Relaxed structures: P63/mmc Ti3SiC2(0001) on Fm-3m CoSi2(110)

12 cells of Ti3SiC2(0001) on 5 of CoSi2(110), with [1-210] along [1-11]; the film is strained by +2.0% and −0.1% in the plane and −0.7% along its normal. The learned potential PET-MAD placed the film on the substrate, for up to three pairs of terminations. DFT then relaxed up to 6 Å on each side of the interface, with the rest of the substrate held and the rest of the film rigid, and the same atoms of each slab alone.

The interface (48 C, 35 Co, 94 Si and 72 Ti atoms), relaxed in r2SCAN+rVV10:
249
Lattice="-7.5065 5.3079 0 -3.7533 -10.6159 0 0 0 43.2" pbc="T T F"
Si -9.386 -6.584 7.131
Si -5.633 -6.584 7.131
Co -7.511 -5.305 7.067
Co -3.758 -5.305 7.067
Si -9.386 -4.029 7.136
Si -5.633 -4.029 7.136
Si -1.879 -4.029 7.136
Si -9.386 -1.276 7.131
Si -5.633 -1.276 7.131
Si -1.88 -1.276 7.131
Co -7.511 0.003 7.067
Co -3.758 0.003 7.067
Co -0.004 0.003 7.067
Si -5.633 1.279 7.136
Si -1.879 1.279 7.136
Si -3.753 -9.294 8.91
Co -5.631 -7.959 8.937
Si -7.507 -6.623 8.91
Si -3.753 -6.623 8.91
Si -7.506 -3.986 8.91
Si -3.753 -3.986 8.91
Co -9.384 -2.651 8.937
Co -5.631 -2.651 8.937
Co -1.877 -2.651 8.937
Si -7.507 -1.315 8.91
Si -3.753 -1.315 8.91
Si -7.506 1.322 8.91
Si -3.753 1.322 8.91
Co -5.631 2.656 8.937
Si -7.507 3.993 8.91
Si -9.383 -6.629 10.812
Si -5.63 -6.629 10.812
Co -7.508 -5.307 10.778
Co -3.755 -5.307 10.778
Si -9.384 -3.981 10.811
Si -5.63 -3.981 10.811
Si -1.877 -3.981 10.811
Si -9.383 -1.321 10.812
Si -5.63 -1.321 10.812
Si -1.877 -1.321 10.812
Co -7.508 0.001 10.778
Co -3.755 0.001 10.778
Co -0.002 0.001 10.778
Si -5.63 1.327 10.811
Si -1.877 1.327 10.811
Si -3.753 -9.289 12.661
Co -5.63 -7.962 12.661
Si -7.507 -6.635 12.661
Si -3.753 -6.635 12.661
Si -7.507 -3.981 12.661
Si -3.753 -3.981 12.661
Co -9.383 -2.654 12.661
Co -5.63 -2.654 12.661
Co -1.877 -2.654 12.661
Si -7.507 -1.327 12.661
Si -3.753 -1.327 12.661
Si -7.507 1.327 12.661
Si -3.753 1.327 12.661
Co -5.63 2.654 12.661
Si -7.507 3.981 12.661
Si -9.382 -6.606 14.509
Co -7.499 -5.312 14.544
Si -5.628 -4.007 14.512
Si -1.887 -3.986 14.529
Si -5.626 -1.318 14.517
Si -1.864 -1.323 14.53
Co -7.526 -0.015 14.529
Co -3.732 0.013 14.531
Si -5.633 1.312 14.508
Co -3.763 -10.587 14.56
Si -5.621 -9.253 14.579
Si -5.629 -6.654 14.588
Co -3.749 -5.337 14.571
Si -9.378 -3.972 14.572
Si -9.391 -1.361 14.567
Co -5.634 -2.682 16.341
Co -5.61 2.671 16.325
Si -7.517 -4.013 16.448
Si -3.742 -3.994 16.43
Co -1.871 -2.653 16.394
Si -7.543 -1.333 16.395
Si -3.741 -1.32 16.376
Si -7.509 1.311 16.373
Si -3.709 1.327 16.396
Si -7.504 3.985 16.408
Si -3.77 -9.363 16.527
Co -5.606 -7.943 16.539
Si -7.484 -6.588 16.462
Si -3.74 -6.572 16.533
Co -9.411 -2.675 16.49
Si -5.623 -1.29 18.048
Si -5.63 1.304 18.045
Si -5.608 3.814 18.238
Si -9.488 -4.058 18.339
Si -1.786 -3.929 18.26
Si -5.566 -3.791 18.295
Si -1.962 -1.394 18.291
Co -7.445 -0.01 18.305
Co -3.825 0.004 18.284
Si -5.536 -6.52 18.377
Co -7.511 -5.265 18.395
Si -9.4 -1.354 18.36
Si -1.841 1.279 18.393
Co -7.509 5.118 18.431
Co -3.673 -5.164 18.453
Ti -6.464 -7.799 20.521
Ti -6.136 -4.763 20.538
Ti -3.354 -3.365 20.488
Ti -5.844 -1.598 20.549
Ti -2.977 -0.239 20.519
Ti -8.425 0.152 20.529
Ti -8.028 3.303 20.489
Ti -3.954 -9.557 20.56
Ti -3.676 -6.462 20.566
Ti -8.991 -5.95 20.559
Ti -8.661 -2.909 20.562
Ti -5.542 1.5 20.555
C -4.719 -7.936 21.622
C -7.211 -6.179 21.628
C -4.371 -4.841 21.639
C -1.588 -3.494 21.59
C -6.877 -3.081 21.584
C -4.069 -1.732 21.576
C -9.406 -1.308 21.65
C -1.226 -0.416 21.628
C -6.59 0.03 21.589
C -3.765 1.358 21.6
C -6.272 3.132 21.596
C -9.694 -4.366 21.654
Ti -2.934 -8.076 22.912
Ti -5.437 -6.319 22.911
Ti -2.623 -4.978 22.903
Ti -7.92 -4.542 22.906
Ti -5.107 -3.219 22.894
Ti -2.3 -1.89 22.884
Ti -7.619 -1.444 22.902
Ti -4.798 -0.122 22.897
Ti -1.99 1.207 22.904
Ti -7.321 1.651 22.886
Ti -4.492 2.98 22.896
Ti -6.993 4.742 22.905
C -3.97 -9.559 24.176
C -6.475 -7.79 24.172
C -3.66 -6.457 24.179
C -8.974 -6.021 24.174
C -6.158 -4.689 24.171
C -3.344 -3.36 24.169
C -8.66 -2.92 24.177
C -5.845 -1.595 24.165
C -3.033 -0.27 24.164
C -8.348 0.176 24.167
C -5.538 1.501 24.165
C -8.038 3.269 24.168
Ti -4.699 -7.935 25.264
Ti -7.201 -6.166 25.264
Ti -4.386 -4.839 25.264
Ti -9.704 -4.397 25.264
Ti -1.571 -3.512 25.264
Ti -6.889 -3.07 25.264
Ti -4.074 -1.743 25.264
Ti -9.391 -1.3 25.264
Ti -1.259 -0.416 25.264
Ti -6.576 0.027 25.264
Ti -3.761 1.354 25.264
Ti -6.263 3.123 25.264
Si -2.918 -8.076 27.274
Si -5.42 -6.307 27.274
Si -2.605 -4.98 27.274
Si -7.922 -4.538 27.274
Si -5.107 -3.211 27.274
Si -2.292 -1.884 27.274
Si -7.61 -1.441 27.274
Si -4.795 -0.114 27.274
Si -1.98 1.213 27.274
Si -7.297 1.655 27.274
Si -4.482 2.982 27.274
Si -6.984 4.751 27.274
Ti -4.696 -7.939 29.284
Ti -7.198 -6.17 29.284
Ti -4.383 -4.843 29.284
Ti -9.7 -4.4 29.284
Ti -1.568 -3.516 29.284
Ti -6.886 -3.073 29.284
Ti -4.071 -1.746 29.284
Ti -9.388 -1.304 29.284
Ti -1.256 -0.419 29.284
Ti -6.573 0.023 29.284
Ti -3.758 1.35 29.284
Ti -6.26 3.119 29.284
C -3.968 -9.562 30.383
C -6.47 -7.793 30.383
C -3.655 -6.466 30.383
C -8.972 -6.024 30.383
C -6.157 -4.697 30.383
C -3.342 -3.37 30.383
C -8.659 -2.928 30.383
C -5.844 -1.601 30.383
C -3.03 -0.274 30.383
C -8.347 0.169 30.383
C -5.532 1.496 30.383
C -8.034 3.265 30.383
Ti -2.927 -8.088 31.664
Ti -5.429 -6.319 31.664
Ti -2.615 -4.992 31.664
Ti -7.932 -4.55 31.664
Ti -5.117 -3.223 31.664
Ti -2.302 -1.896 31.664
Ti -7.619 -1.453 31.664
Ti -4.804 -0.126 31.664
Ti -1.989 1.201 31.664
Ti -7.306 1.643 31.664
Ti -4.491 2.97 31.664
Ti -6.993 4.739 31.664
C -4.699 -7.942 32.934
C -7.202 -6.173 32.934
C -4.387 -4.846 32.934
C -9.704 -4.404 32.934
C -1.572 -3.519 32.934
C -6.889 -3.077 32.934
C -4.074 -1.75 32.934
C -9.391 -1.307 32.934
C -1.259 -0.423 32.934
C -6.576 0.02 32.934
C -3.761 1.346 32.934
C -6.263 3.116 32.934
Ti -3.971 -9.565 34.038
Ti -6.473 -7.795 34.038
Ti -3.658 -6.468 34.038
Ti -8.975 -6.026 34.038
Ti -6.16 -4.699 34.038
Ti -3.345 -3.372 34.038
Ti -8.662 -2.93 34.038
Ti -5.847 -1.603 34.038
Ti -3.033 -0.276 34.038
Ti -8.35 0.167 34.038
Ti -5.535 1.494 34.038
Ti -8.037 3.263 34.038
Si -2.931 -8.083 36.187
Si -5.433 -6.314 36.187
Si -2.619 -4.987 36.187
Si -7.936 -4.545 36.187
Si -5.121 -3.218 36.187
Si -2.306 -1.891 36.187
Si -7.623 -1.448 36.187
Si -4.808 -0.122 36.187
Si -1.993 1.205 36.187
Si -7.31 1.648 36.187
Si -4.495 2.975 36.187
Si -6.997 4.744 36.187

The strained slab of P63/mmc Ti3SiC2(0001) alone (48 C, 24 Si and 72 Ti atoms), relaxed in r2SCAN+rVV10:
144
Lattice="-7.5065 5.3079 0 -3.7533 -10.6159 0 0 0 28.8" pbc="T T F"
Ti -3.964 -9.558 6.587
Ti -6.466 -7.789 6.586
Ti -3.651 -6.462 6.587
Ti -8.968 -6.02 6.587
Ti -6.153 -4.693 6.586
Ti -3.338 -3.366 6.586
Ti -8.655 -2.923 6.587
Ti -5.84 -1.596 6.586
Ti -3.025 -0.269 6.586
Ti -8.342 0.173 6.587
Ti -5.527 1.5 6.586
Ti -8.03 3.269 6.586
C -4.692 -7.934 7.596
C -7.194 -6.165 7.596
C -4.379 -4.838 7.596
C -9.697 -4.396 7.596
C -1.564 -3.511 7.596
C -6.881 -3.069 7.596
C -4.066 -1.742 7.596
C -9.384 -1.299 7.596
C -1.252 -0.415 7.596
C -6.569 0.028 7.596
C -3.754 1.355 7.596
C -6.256 3.124 7.596
Ti -2.921 -8.084 8.93
Ti -5.423 -6.315 8.93
Ti -2.608 -4.988 8.93
Ti -7.926 -4.545 8.93
Ti -5.111 -3.218 8.93
Ti -2.296 -1.891 8.93
Ti -7.613 -1.449 8.93
Ti -4.798 -0.122 8.93
Ti -1.983 1.205 8.93
Ti -7.3 1.647 8.93
Ti -4.485 2.974 8.93
Ti -6.987 4.744 8.93
C -3.963 -9.557 10.187
C -6.465 -7.788 10.187
C -3.65 -6.461 10.187
C -8.967 -6.018 10.187
C -6.152 -4.691 10.187
C -3.337 -3.364 10.187
C -8.655 -2.922 10.187
C -5.84 -1.595 10.187
C -3.025 -0.268 10.187
C -8.342 0.174 10.187
C -5.527 1.501 10.187
C -8.029 3.271 10.187
Ti -4.691 -7.933 11.278
Ti -7.193 -6.164 11.278
Ti -4.378 -4.837 11.278
Ti -9.695 -4.395 11.278
Ti -1.563 -3.51 11.278
Ti -6.88 -3.068 11.278
Ti -4.065 -1.741 11.278
Ti -9.382 -1.298 11.278
Ti -1.25 -0.414 11.278
Ti -6.567 0.029 11.278
Ti -3.752 1.356 11.278
Ti -6.255 3.125 11.278
Si -2.91 -8.074 13.289
Si -5.412 -6.305 13.289
Si -2.597 -4.978 13.289
Si -7.914 -4.536 13.289
Si -5.099 -3.209 13.289
Si -2.284 -1.882 13.289
Si -7.601 -1.439 13.289
Si -4.786 -0.112 13.289
Si -1.971 1.215 13.289
Si -7.288 1.657 13.289
Si -4.473 2.984 13.289
Si -6.976 4.753 13.289
Ti -4.688 -7.937 15.299
Ti -7.19 -6.168 15.299
Ti -4.375 -4.84 15.299
Ti -9.692 -4.398 15.299
Ti -1.56 -3.514 15.299
Ti -6.877 -3.071 15.299
Ti -4.062 -1.744 15.299
Ti -9.379 -1.302 15.299
Ti -1.247 -0.417 15.299
Ti -6.564 0.025 15.299
Ti -3.749 1.352 15.299
Ti -6.252 3.121 15.299
C -3.959 -9.56 16.398
C -6.462 -7.791 16.398
C -3.647 -6.464 16.398
C -8.964 -6.022 16.398
C -6.149 -4.695 16.398
C -3.334 -3.368 16.398
C -8.651 -2.926 16.398
C -5.836 -1.599 16.398
C -3.021 -0.272 16.398
C -8.338 0.171 16.398
C -5.523 1.498 16.398
C -8.025 3.267 16.398
Ti -2.919 -8.086 17.678
Ti -5.421 -6.317 17.678
Ti -2.606 -4.99 17.678
Ti -7.923 -4.548 17.678
Ti -5.108 -3.221 17.678
Ti -2.293 -1.894 17.678
Ti -7.611 -1.451 17.678
Ti -4.796 -0.124 17.678
Ti -1.981 1.203 17.678
Ti -7.298 1.645 17.678
Ti -4.483 2.972 17.678
Ti -6.985 4.741 17.678
C -4.691 -7.94 18.949
C -7.193 -6.171 18.949
C -4.378 -4.844 18.949
C -9.695 -4.402 18.949
C -1.563 -3.517 18.949
C -6.88 -3.075 18.949
C -4.066 -1.748 18.949
C -9.383 -1.305 18.949
C -1.251 -0.421 18.949
C -6.568 0.022 18.949
C -3.753 1.349 18.949
C -6.255 3.118 18.949
Ti -3.962 -9.563 20.053
Ti -6.465 -7.793 20.053
Ti -3.65 -6.466 20.053
Ti -8.967 -6.024 20.053
Ti -6.152 -4.697 20.053
Ti -3.337 -3.37 20.053
Ti -8.654 -2.928 20.053
Ti -5.839 -1.601 20.053
Ti -3.024 -0.274 20.053
Ti -8.341 0.169 20.053
Ti -5.526 1.496 20.053
Ti -8.029 3.265 20.053
Si -2.923 -8.081 22.201
Si -5.425 -6.312 22.201
Si -2.61 -4.985 22.201
Si -7.927 -4.543 22.201
Si -5.112 -3.216 22.201
Si -2.297 -1.889 22.201
Si -7.614 -1.447 22.201
Si -4.8 -0.12 22.201
Si -1.985 1.207 22.201
Si -7.302 1.65 22.201
Si -4.487 2.977 22.201
Si -6.989 4.746 22.201

The interface (48 C, 35 Co, 94 Si and 72 Ti atoms), relaxed in r2SCAN+rVV10:
249
Lattice="-7.5065 5.3079 0 -3.7533 -10.6159 0 0 0 43.2" pbc="T T F"
Co -7.511 -5.305 7.287
Co -3.758 -5.305 7.287
Co -7.511 0.003 7.287
Co -3.758 0.003 7.287
Co -0.004 0.003 7.287
Si -9.386 -6.584 7.351
Si -5.633 -6.584 7.351
Si -9.386 -4.029 7.356
Si -5.633 -4.029 7.356
Si -1.879 -4.029 7.356
Si -9.386 -1.276 7.351
Si -5.633 -1.276 7.351
Si -1.88 -1.276 7.351
Si -5.633 1.279 7.356
Si -1.879 1.279 7.356
Si -3.753 -9.294 9.13
Si -7.507 -6.623 9.13
Si -3.753 -6.623 9.13
Si -7.506 -3.986 9.13
Si -3.753 -3.986 9.13
Si -7.507 -1.315 9.13
Si -3.753 -1.315 9.13
Si -7.506 1.322 9.13
Si -3.753 1.322 9.13
Si -7.507 3.993 9.13
Co -5.631 -7.959 9.156
Co -9.384 -2.651 9.156
Co -5.631 -2.651 9.156
Co -1.877 -2.651 9.156
Co -5.631 2.656 9.156
Si -9.383 -6.629 11.032
Si -5.63 -6.629 11.032
Co -7.508 -5.307 10.997
Co -3.755 -5.307 10.997
Si -9.384 -3.981 11.03
Si -5.63 -3.981 11.03
Si -1.877 -3.981 11.03
Si -9.383 -1.321 11.032
Si -5.63 -1.321 11.032
Si -1.877 -1.321 11.032
Co -7.508 0.001 10.997
Co -3.755 0.001 10.997
Co -0.002 0.001 10.997
Si -5.63 1.327 11.03
Si -1.877 1.327 11.03
Si -3.753 -9.289 12.881
Co -5.63 -7.962 12.881
Si -7.507 -6.635 12.881
Si -3.753 -6.635 12.881
Si -7.507 -3.981 12.881
Si -3.753 -3.981 12.881
Co -9.383 -2.654 12.881
Co -5.63 -2.654 12.881
Co -1.877 -2.654 12.881
Si -7.507 -1.327 12.881
Si -3.753 -1.327 12.881
Si -7.507 1.327 12.881
Si -3.753 1.327 12.881
Co -5.63 2.654 12.881
Si -7.507 3.981 12.881
Co -7.511 -5.317 14.747
Si -9.38 -1.33 14.745
Si -5.626 -9.274 14.775
Si -5.631 -6.647 14.755
Co -3.758 -5.304 14.81
Si -9.386 -3.974 14.755
Si -5.639 -3.972 14.758
Si -1.87 -3.976 14.75
Si -5.625 -1.345 14.77
Si -1.879 -1.335 14.75
Co -7.498 -0.003 14.778
Co -3.749 0.006 14.754
Co -0.004 0.002 14.767
Si -5.629 1.337 14.758
Si -5.639 3.968 14.763
Si -3.749 -9.316 16.644
Si -7.506 -6.632 16.588
Si -7.517 -4 16.592
Co -1.886 -2.666 16.64
Co -9.391 -2.636 16.64
Si -7.512 -1.304 16.634
Si -3.761 -1.316 16.602
Si -3.746 1.324 16.606
Si -7.529 3.996 16.622
Co -5.604 -7.948 16.703
Si -3.758 -6.6 16.67
Si -3.754 -4.008 16.681
Co -5.638 -2.68 16.706
Si -7.508 1.285 16.66
Co -5.653 2.647 16.685
Si -9.342 -6.573 18.377
Si -9.359 -3.988 18.444
Si -1.883 -3.883 18.448
Si -9.437 -1.393 18.43
Si -5.648 -1.317 18.447
Si -1.881 -1.287 18.443
Si -5.621 1.281 18.441
Si -5.597 -6.595 18.459
Co -7.467 -5.299 18.524
Si -5.596 -4.011 18.488
Co -3.783 -0.024 18.494
Si -1.92 1.263 18.466
Co -11.207 -5.311 18.587
Co -7.62 -0.02 18.71
Co -3.635 -5.229 19.006
Si -7.895 -6.668 20.413
Si -4.425 -9.613 20.541
Si -7.378 -4.284 20.518
Si -6.905 -1.369 20.542
Si -4.194 -0.82 20.522
Si -9.207 -0.074 20.483
Si -6.765 4.208 20.516
Si -4.726 -6.733 20.611
Si -4.391 -3.546 20.552
Si -9.73 -2.887 20.614
Si -1.702 -2.23 20.64
Si -6.732 1.196 20.571
Ti -3.685 -5.157 22.54
Ti -3.042 1.014 22.506
Ti -5.59 2.836 22.508
Ti -3.97 -8.221 22.598
Ti -6.503 -6.433 22.584
Ti -9.031 -4.704 22.552
Ti -6.192 -3.345 22.58
Ti -3.387 -2.093 22.584
Ti -8.678 -1.597 22.618
Ti -0.603 -0.724 22.616
Ti -5.868 -0.26 22.603
Ti -8.404 1.49 22.621
C -5.791 -8.096 23.621
C -8.287 -6.316 23.65
C -4.808 1.222 23.609
C -2.952 -6.748 23.682
C -5.456 -4.982 23.652
C -10.778 -4.55 23.68
C -2.658 -3.688 23.679
C -7.965 -3.23 23.665
C -5.153 -1.897 23.679
C -2.369 -0.549 23.656
C -7.65 -0.116 23.694
C -7.334 2.969 23.66
Ti -4.736 -6.607 24.944
Ti -7.237 -4.841 24.941
Ti -4.422 -3.523 24.947
Ti -4.104 -0.412 24.941
Ti -1.297 0.918 24.946
Ti -6.603 1.362 24.949
Ti -3.795 2.674 24.914
Ti -6.297 4.445 24.938
Ti -1.924 -5.286 24.956
Ti -9.736 -3.077 24.955
Ti -1.612 -2.184 24.962
Ti -6.916 -1.743 24.958
C -4.003 -8.23 26.214
C -6.505 -6.461 26.214
C -3.69 -5.134 26.214
C -9.007 -4.691 26.214
C -6.192 -3.364 26.214
C -3.377 -2.037 26.214
C -8.694 -1.595 26.214
C -0.562 -0.71 26.214
C -5.88 -0.268 26.214
C -3.065 1.059 26.214
C -8.382 1.501 26.214
C -5.567 2.828 26.214
Ti -5.777 -8.084 27.313
Ti -2.962 -6.757 27.313
Ti -8.279 -6.315 27.313
Ti -5.464 -4.988 27.313
Ti -10.781 -4.545 27.313
Ti -2.649 -3.661 27.313
Ti -7.966 -3.219 27.313
Ti -5.151 -1.892 27.313
Ti -2.336 -0.565 27.313
Ti -7.653 -0.122 27.313
Ti -4.838 1.205 27.313
Ti -7.341 2.974 27.313
Si -4.742 -6.618 29.324
Si -1.927 -5.291 29.324
Si -7.244 -4.848 29.324
Si -4.429 -3.521 29.324
Si -9.747 -3.079 29.324
Si -1.615 -2.194 29.324
Si -6.932 -1.752 29.324
Si -4.117 -0.425 29.324
Si -1.302 0.902 29.324
Si -6.619 1.344 29.324
Si -3.804 2.671 29.324
Si -6.306 4.441 29.324
Ti -5.779 -8.08 31.336
Ti -2.965 -6.753 31.336
Ti -8.282 -6.31 31.336
Ti -5.467 -4.983 31.336
Ti -10.784 -4.541 31.336
Ti -2.652 -3.657 31.336
Ti -7.969 -3.214 31.336
Ti -5.154 -1.887 31.336
Ti -2.339 -0.56 31.336
Ti -7.656 -0.118 31.336
Ti -4.841 1.209 31.336
Ti -7.343 2.979 31.336
C -4.005 -8.226 32.425
C -6.507 -6.457 32.425
C -3.692 -5.13 32.425
C -9.009 -4.688 32.425
C -6.194 -3.361 32.425
C -3.379 -2.034 32.425
C -8.696 -1.592 32.425
C -0.564 -0.707 32.425
C -5.881 -0.265 32.425
C -3.066 1.062 32.425
C -8.383 1.505 32.425
C -5.569 2.832 32.425
Ti -4.736 -6.603 33.691
Ti -1.921 -5.277 33.691
Ti -7.238 -4.834 33.691
Ti -4.423 -3.507 33.691
Ti -9.741 -3.065 33.691
Ti -1.609 -2.18 33.691
Ti -6.926 -1.738 33.691
Ti -4.111 -0.411 33.691
Ti -1.296 0.916 33.691
Ti -6.613 1.359 33.691
Ti -3.798 2.685 33.691
Ti -6.3 4.455 33.691
C -5.778 -8.078 35.006
C -2.963 -6.751 35.006
C -8.28 -6.309 35.006
C -5.465 -4.982 35.006
C -10.782 -4.539 35.006
C -2.65 -3.655 35.006
C -7.967 -3.212 35.006
C -5.152 -1.885 35.006
C -2.337 -0.558 35.006
C -7.655 -0.116 35.006
C -4.84 1.211 35.006
C -7.342 2.98 35.006
Ti -4.004 -8.221 36.015
Ti -6.506 -6.451 36.015
Ti -3.691 -5.124 36.015
Ti -9.008 -4.682 36.015
Ti -6.193 -3.355 36.015
Ti -3.378 -2.028 36.015
Ti -8.695 -1.586 36.015
Ti -0.563 -0.701 36.015
Ti -5.88 -0.259 36.015
Ti -3.065 1.068 36.015
Ti -8.382 1.51 36.015
Ti -5.567 2.838 36.015

The strained slab of P63/mmc Ti3SiC2(0001) alone (48 C, 24 Si and 72 Ti atoms), relaxed in r2SCAN+rVV10:
144
Lattice="-7.5065 5.3079 0 -3.7533 -10.6159 0 0 0 30.24" pbc="T T F"
Si -8.025 -3.385 7.247
Si -2.006 -3.45 7.279
Si -10.206 -5.985 7.425
Si -4.322 -3.254 7.378
Si -9.172 -0.436 7.353
Si -4.428 -9.668 7.531
Si -7.684 -5.637 7.491
Si -5.245 -5.414 7.505
Si -10.171 -2.585 7.507
Si -6.98 -1.348 7.502
Si -4.588 -0.888 7.463
Si -7.267 2.466 7.547
Ti -6.21 -3.403 9.537
Ti -3.045 0.975 9.541
Ti -6.496 -6.458 9.641
Ti -3.675 -5.162 9.611
Ti -9.028 -4.722 9.625
Ti -3.395 -2.125 9.628
Ti -0.503 -0.744 9.623
Ti -5.599 2.854 9.608
Ti -4.007 -8.268 9.697
Ti -8.688 -1.672 9.666
Ti -5.891 -0.325 9.671
Ti -8.39 1.425 9.688
C -2.343 -0.601 10.619
C -4.825 1.181 10.623
C -5.808 -8.132 10.656
C -2.972 -6.791 10.726
C -8.28 -6.335 10.717
C -5.463 -5.019 10.71
C -10.79 -4.577 10.739
C -2.651 -3.706 10.726
C -7.958 -3.274 10.712
C -5.152 -1.943 10.704
C -7.649 -0.172 10.738
C -7.32 2.937 10.73
Ti -4.736 -6.638 12.001
Ti -1.927 -5.332 12
Ti -7.232 -4.872 11.983
Ti -4.433 -3.553 11.986
Ti -9.738 -3.114 12.012
Ti -1.605 -2.22 11.995
Ti -6.918 -1.798 11.997
Ti -4.105 -0.454 11.984
Ti -1.306 0.865 11.99
Ti -6.605 1.319 11.996
Ti -3.799 2.637 11.964
Ti -6.292 4.416 12.002
C -4.005 -8.27 13.258
C -6.507 -6.5 13.258
C -3.692 -5.173 13.258
C -9.009 -4.731 13.258
C -6.194 -3.404 13.258
C -3.379 -2.077 13.258
C -8.696 -1.635 13.258
C -0.564 -0.75 13.258
C -5.881 -0.308 13.258
C -3.066 1.019 13.258
C -8.383 1.462 13.258
C -5.569 2.788 13.258
Ti -5.779 -8.124 14.357
Ti -2.964 -6.797 14.357
Ti -8.281 -6.355 14.357
Ti -5.466 -5.028 14.357
Ti -10.783 -4.585 14.357
Ti -2.651 -3.701 14.357
Ti -7.968 -3.258 14.357
Ti -5.153 -1.931 14.357
Ti -2.338 -0.604 14.357
Ti -7.655 -0.162 14.357
Ti -4.84 1.165 14.357
Ti -7.342 2.934 14.357
Si -4.744 -6.657 16.368
Si -1.929 -5.33 16.368
Si -7.246 -4.888 16.368
Si -4.431 -3.561 16.368
Si -9.748 -3.119 16.368
Si -1.616 -2.234 16.368
Si -6.933 -1.792 16.368
Si -4.118 -0.465 16.368
Si -1.304 0.862 16.368
Si -6.621 1.305 16.368
Si -3.806 2.632 16.368
Si -6.308 4.401 16.368
Ti -5.781 -8.119 18.38
Ti -2.966 -6.792 18.38
Ti -8.284 -6.35 18.38
Ti -5.468 -5.023 18.38
Ti -10.786 -4.581 18.38
Ti -2.654 -3.696 18.38
Ti -7.971 -3.254 18.38
Ti -5.156 -1.927 18.38
Ti -2.341 -0.6 18.38
Ti -7.658 -0.158 18.38
Ti -4.843 1.169 18.38
Ti -7.345 2.939 18.38
C -4.006 -8.266 19.469
C -6.509 -6.497 19.469
C -3.694 -5.17 19.469
C -9.011 -4.728 19.469
C -6.196 -3.401 19.469
C -3.381 -2.074 19.469
C -8.698 -1.631 19.469
C -0.566 -0.747 19.469
C -5.883 -0.304 19.469
C -3.068 1.023 19.469
C -8.385 1.465 19.469
C -5.57 2.792 19.469
Ti -4.738 -6.643 20.735
Ti -1.923 -5.316 20.735
Ti -7.24 -4.874 20.735
Ti -4.425 -3.547 20.735
Ti -9.742 -3.105 20.735
Ti -1.61 -2.22 20.735
Ti -6.927 -1.778 20.735
Ti -4.113 -0.451 20.735
Ti -1.297 0.876 20.735
Ti -6.615 1.319 20.735
Ti -3.8 2.646 20.735
Ti -6.302 4.415 20.735
C -5.78 -8.118 22.05
C -2.965 -6.791 22.05
C -8.282 -6.348 22.05
C -5.467 -5.021 22.05
C -10.784 -4.579 22.05
C -2.652 -3.694 22.05
C -7.969 -3.252 22.05
C -5.154 -1.925 22.05
C -2.339 -0.598 22.05
C -7.656 -0.156 22.05
C -4.841 1.171 22.05
C -7.344 2.941 22.05
Ti -4.005 -8.26 23.059
Ti -6.508 -6.491 23.059
Ti -3.693 -5.164 23.059
Ti -9.01 -4.722 23.059
Ti -6.195 -3.395 23.059
Ti -3.38 -2.068 23.059
Ti -8.697 -1.625 23.059
Ti -0.565 -0.741 23.059
Ti -5.882 -0.299 23.059
Ti -3.067 1.028 23.059
Ti -8.384 1.471 23.059
Ti -5.569 2.798 23.059
